Relaxed structures from a DFT study of CHC(C)NCHC adsorbed on Ni(111)

They can include metastable forms and reference structures, such as a clean host or a free molecule. Learned potentials proposed many of the starting structures, and made any amorphous part.

A slab (C5H2NNi64, net moment 35.7 μB), relaxed in rev-vdW-DF2 with the first 32 atoms held:
72
Lattice="9.8909 0 0 -4.9455 8.5658 0 0 0 22.5" pbc="T T F"
Ni 0 0 6
Ni 2.473 0 6
Ni 4.946 0 6
Ni 7.418 0 6
Ni -1.236 2.141 6
Ni 1.236 2.141 6
Ni 3.709 2.141 6
Ni 6.182 2.141 6
Ni -2.473 4.283 6
Ni 0 4.283 6
Ni 2.473 4.283 6
Ni 4.946 4.283 6
Ni -3.709 6.424 6
Ni -1.236 6.424 6
Ni 1.236 6.424 6
Ni 3.709 6.424 6
Ni 0 1.428 8.019
Ni 2.473 1.428 8.019
Ni 4.946 1.428 8.019
Ni 7.418 1.428 8.019
Ni -1.236 3.569 8.019
Ni 1.236 3.569 8.019
Ni 3.709 3.569 8.019
Ni 6.182 3.569 8.019
Ni -2.473 5.71 8.019
Ni 0 5.71 8.019
Ni 2.473 5.71 8.019
Ni 4.946 5.71 8.019
Ni -3.709 7.852 8.019
Ni -1.236 7.852 8.019
Ni 1.236 7.852 8.019
Ni 3.709 7.852 8.019
Ni 1.226 0.716 10.015
Ni 3.7 0.724 10.005
Ni 6.195 0.713 10.024
Ni 8.651 0.701 10.037
Ni 0 2.849 10.027
Ni 2.485 2.853 10.045
Ni -1.231 4.976 10.015
Ni 1.243 5.005 10.048
Ni 3.723 4.994 10.037
Ni -2.461 7.136 10.012
Ni 0.012 7.128 10.012
Ni 2.489 7.129 10.038
Ni 7.408 2.84 10.052
Ni 4.957 2.852 10.051
Ni 6.2 5.01 10.056
Ni 4.973 7.13 10.06
Ni 9.88 0.015 12.028
Ni 2.434 0.05 12.037
Ni -1.228 2.129 12.029
Ni 1.238 2.153 12.027
Ni 7.443 4.238 12.031
Ni 0.03 4.255 12.029
Ni 2.501 4.282 12.033
Ni 4.987 4.325 12.037
Ni -1.187 6.348 12.027
Ni 3.785 6.405 12.048
Ni -0.078 8.563 11.962
Ni 3.719 2.167 12.098
Ni 1.284 6.384 12.149
Ni 2.506 8.541 12.115
Ni 6.187 2.149 12.172
Ni -3.634 6.444 12.23
C -2.238 7.247 13.228
C 1.208 7.856 13.225
C 5.052 1.433 13.525
C 5.175 0.052 13.969
H 4.444 2.077 14.198
C -1.727 7.465 14.582
N -0.634 8.082 14.902
H -2.337 7.072 15.408

A slab (C5H2NNi64, net moment 36.6 μB), relaxed in rev-vdW-DF2 with the first 32 atoms held:
72
Lattice="9.8909 0 0 -4.9455 8.5658 0 0 0 22.5" pbc="T T F"
Ni 0 0 6
Ni 2.473 0 6
Ni 4.946 0 6
Ni 7.418 0 6
Ni -1.236 2.141 6
Ni 1.236 2.141 6
Ni 3.709 2.141 6
Ni 6.182 2.141 6
Ni -2.473 4.283 6
Ni 0 4.283 6
Ni 2.473 4.283 6
Ni 4.946 4.283 6
Ni -3.709 6.424 6
Ni -1.236 6.424 6
Ni 1.236 6.424 6
Ni 3.709 6.424 6
Ni 0 1.428 8.019
Ni 2.473 1.428 8.019
Ni 4.946 1.428 8.019
Ni 7.418 1.428 8.019
Ni -1.236 3.569 8.019
Ni 1.236 3.569 8.019
Ni 3.709 3.569 8.019
Ni 6.182 3.569 8.019
Ni -2.473 5.71 8.019
Ni 0 5.71 8.019
Ni 2.473 5.71 8.019
Ni 4.946 5.71 8.019
Ni -3.709 7.852 8.019
Ni -1.236 7.852 8.019
Ni 1.236 7.852 8.019
Ni 3.709 7.852 8.019
Ni 8.671 0.706 10.047
Ni 0.004 2.847 10.033
Ni 2.482 2.845 10.032
Ni 4.951 2.833 10.037
Ni -1.233 4.981 10.017
Ni 1.237 4.998 10.028
Ni 3.714 4.994 10.015
Ni 6.187 4.985 10.013
Ni -2.458 7.135 10.024
Ni 4.947 7.135 10.015
Ni 0.018 7.156 10.007
Ni 2.473 7.151 10.016
Ni 1.245 0.694 10.062
Ni 3.695 0.691 10.071
Ni 6.187 0.737 10.059
Ni 7.421 2.852 10.062
Ni 4.965 0.014 12.038
Ni 7.417 0.015 12.037
Ni -1.195 2.107 12.031
Ni 1.249 2.144 12.033
Ni 3.678 2.095 12.05
Ni 4.878 4.239 12.028
Ni 0.055 4.253 12.028
Ni 2.472 4.276 12.02
Ni -1.105 6.436 11.999
Ni 1.273 6.432 12.021
Ni 3.663 6.418 11.99
Ni 6.112 6.412 12
Ni 4.94 8.548 12.111
Ni 6.18 2.162 12.238
Ni -2.423 4.246 12.175
Ni -2.497 8.548 12.239
C -2.301 5.798 13.134
C 6.097 3.69 13.326
C -3.624 7.72 13.603
C -3.277 6.37 14.008
H -4.347 8.249 14.259
C 5.793 4.293 14.606
N 5.949 5.567 14.912
H 5.338 3.657 15.377

A slab (C5H2NNi64, net moment 36.7 μB), relaxed in rev-vdW-DF2 with the first 32 atoms held:
72
Lattice="9.8909 0 0 -4.9455 8.5658 0 0 0 22.5" pbc="T T F"
Ni 0 0 6
Ni 2.473 0 6
Ni 4.946 0 6
Ni 7.418 0 6
Ni -1.236 2.141 6
Ni 1.236 2.141 6
Ni 3.709 2.141 6
Ni 6.182 2.141 6
Ni -2.473 4.283 6
Ni 0 4.283 6
Ni 2.473 4.283 6
Ni 4.946 4.283 6
Ni -3.709 6.424 6
Ni -1.236 6.424 6
Ni 1.236 6.424 6
Ni 3.709 6.424 6
Ni 0 1.428 8.019
Ni 2.473 1.428 8.019
Ni 4.946 1.428 8.019
Ni 7.418 1.428 8.019
Ni -1.236 3.569 8.019
Ni 1.236 3.569 8.019
Ni 3.709 3.569 8.019
Ni 6.182 3.569 8.019
Ni -2.473 5.71 8.019
Ni 0 5.71 8.019
Ni 2.473 5.71 8.019
Ni 4.946 5.71 8.019
Ni -3.709 7.852 8.019
Ni -1.236 7.852 8.019
Ni 1.236 7.852 8.019
Ni 3.709 7.852 8.019
Ni 8.668 0.72 10.045
Ni 0.005 2.839 10.044
Ni 2.487 2.846 10.037
Ni 7.422 2.84 10.028
Ni -1.221 4.999 10.011
Ni 1.243 4.997 10.019
Ni 3.706 5.003 10
Ni 6.185 4.994 10.006
Ni -2.47 7.131 10.031
Ni 2.486 7.147 10.024
Ni 4.959 7.132 10.043
Ni 0.018 7.152 10.015
Ni 1.258 0.692 10.058
Ni 3.702 0.695 10.061
Ni 6.188 0.728 10.052
Ni 4.962 2.829 10.052
Ni 4.994 0.023 12.039
Ni 9.876 0.013 12.028
Ni 1.26 2.108 12.041
Ni 4.827 4.224 11.998
Ni -2.383 4.275 11.99
Ni 0.069 4.272 12.005
Ni 2.452 4.266 12.025
Ni -1.146 6.436 12.023
Ni 1.258 6.42 12.018
Ni 3.673 6.427 12.021
Ni 2.484 8.548 12.029
Ni -1.212 2.139 12.117
Ni 3.704 2.094 12.051
Ni 6.231 2.136 12.246
Ni 6.151 6.431 12.167
Ni -2.456 8.521 12.24
C 6.03 4.872 13.118
C -2.365 6.986 13.319
C 7.368 2.966 13.607
C 7.003 4.309 14.006
H 8.104 2.459 14.266
C -2.074 6.388 14.604
N -2.238 5.116 14.914
H -1.627 7.027 15.376

A slab (C5H2NNi64, net moment 36.1 μB), relaxed in rev-vdW-DF2 with the first 32 atoms held:
72
Lattice="9.8909 0 0 -4.9455 8.5658 0 0 0 22.5" pbc="T T F"
Ni 0 0 6
Ni 2.473 0 6
Ni 4.946 0 6
Ni 7.418 0 6
Ni -1.236 2.141 6
Ni 1.236 2.141 6
Ni 3.709 2.141 6
Ni 6.182 2.141 6
Ni -2.473 4.283 6
Ni 0 4.283 6
Ni 2.473 4.283 6
Ni 4.946 4.283 6
Ni -3.709 6.424 6
Ni -1.236 6.424 6
Ni 1.236 6.424 6
Ni 3.709 6.424 6
Ni 0 1.428 8.019
Ni 2.473 1.428 8.019
Ni 4.946 1.428 8.019
Ni 7.418 1.428 8.019
Ni -1.236 3.569 8.019
Ni 1.236 3.569 8.019
Ni 3.709 3.569 8.019
Ni 6.182 3.569 8.019
Ni -2.473 5.71 8.019
Ni 0 5.71 8.019
Ni 2.473 5.71 8.019
Ni 4.946 5.71 8.019
Ni -3.709 7.852 8.019
Ni -1.236 7.852 8.019
Ni 1.236 7.852 8.019
Ni 3.709 7.852 8.019
Ni 6.181 0.718 10.006
Ni 8.68 0.726 10.008
Ni 2.485 2.835 10.021
Ni 4.963 2.847 10.037
Ni 0.006 2.854 10.022
Ni -1.236 5.004 10.038
Ni 1.241 4.988 10.02
Ni 3.724 4.969 10.006
Ni 2.478 7.109 9.981
Ni 4.95 7.148 10.036
Ni 1.238 0.698 10.067
Ni 3.728 0.698 10.062
Ni 7.412 2.858 10.051
Ni 6.185 5.017 10.062
Ni -2.484 7.136 10.065
Ni 0.002 7.157 10.068
Ni 2.518 8.478 11.893
Ni 2.524 0.012 12.049
Ni 3.709 2.146 12.03
Ni 1.272 2.171 12.014
Ni 4.962 4.243 12.031
Ni -2.474 4.32 12.042
Ni 0.007 4.304 12.028
Ni 2.478 4.262 12.014
Ni 3.698 6.333 11.995
Ni 1.231 6.374 12.011
Ni 6.208 2.145 12.147
Ni -1.213 2.226 12.069
Ni -1.238 6.442 12.054
Ni 6.156 6.458 12.236
Ni 5.01 0.005 12.261
Ni -0.013 0.078 12.264
C 6.445 0.678 13.276
C 4.76 7.097 13.296
C 8.853 1.195 13.592
C 7.698 0.352 13.928
H -0.366 1.465 14.424
C 4.012 7.085 14.549
N 2.992 7.867 14.8
H 4.277 6.336 15.306

A slab (C5H2NNi64, net moment 36.6 μB), relaxed in rev-vdW-DF2 with the first 32 atoms held:
72
Lattice="9.8909 0 0 -4.9455 8.5658 0 0 0 22.5" pbc="T T F"
Ni 0 0 6
Ni 2.473 0 6
Ni 4.946 0 6
Ni 7.418 0 6
Ni -1.236 2.141 6
Ni 1.236 2.141 6
Ni 3.709 2.141 6
Ni 6.182 2.141 6
Ni -2.473 4.283 6
Ni 0 4.283 6
Ni 2.473 4.283 6
Ni 4.946 4.283 6
Ni -3.709 6.424 6
Ni -1.236 6.424 6
Ni 1.236 6.424 6
Ni 3.709 6.424 6
Ni 0 1.428 8.019
Ni 2.473 1.428 8.019
Ni 4.946 1.428 8.019
Ni 7.418 1.428 8.019
Ni -1.236 3.569 8.019
Ni 1.236 3.569 8.019
Ni 3.709 3.569 8.019
Ni 6.182 3.569 8.019
Ni -2.473 5.71 8.019
Ni 0 5.71 8.019
Ni 2.473 5.71 8.019
Ni 4.946 5.71 8.019
Ni -3.709 7.852 8.019
Ni -1.236 7.852 8.019
Ni 1.236 7.852 8.019
Ni 3.709 7.852 8.019
Ni 1.249 0.701 10.034
Ni 3.71 0.712 10.032
Ni 6.188 0.714 10.029
Ni 8.659 0.706 10.024
Ni 0.005 2.835 10.01
Ni 2.474 2.861 10.047
Ni 4.951 2.851 10.032
Ni 7.426 2.865 10.045
Ni -1.22 4.989 10.024
Ni 1.241 4.997 10.026
Ni -2.463 7.135 10.028
Ni 0.015 7.14 10.028
Ni 2.472 7.133 10.032
Ni 4.953 7.127 10.023
Ni 3.705 4.985 10.053
Ni 6.203 4.987 10.051
Ni 7.423 0.002 12.025
Ni 1.255 2.084 12.021
Ni 8.66 2.092 12.02
Ni 3.717 2.185 12.041
Ni 6.198 2.15 12.029
Ni 4.951 4.281 12.032
Ni 3.73 6.439 12.023
Ni 6.14 6.423 12.022
Ni 4.949 8.556 12.024
Ni 2.457 0.028 12.13
Ni 4.977 0.063 12.083
Ni 0.072 4.154 12.057
Ni 2.47 4.287 12.128
Ni 1.291 6.44 12.109
Ni -1.226 6.49 12.081
Ni 7.421 4.273 12.15
C -1.188 4.974 13.209
C -1.209 7.97 13.272
C 1.142 5.138 13.516
C -0.168 5.633 13.968
H 1.869 4.912 14.316
C -0.945 7.646 14.663
N -0.37 6.53 15
H -1.211 8.367 15.446
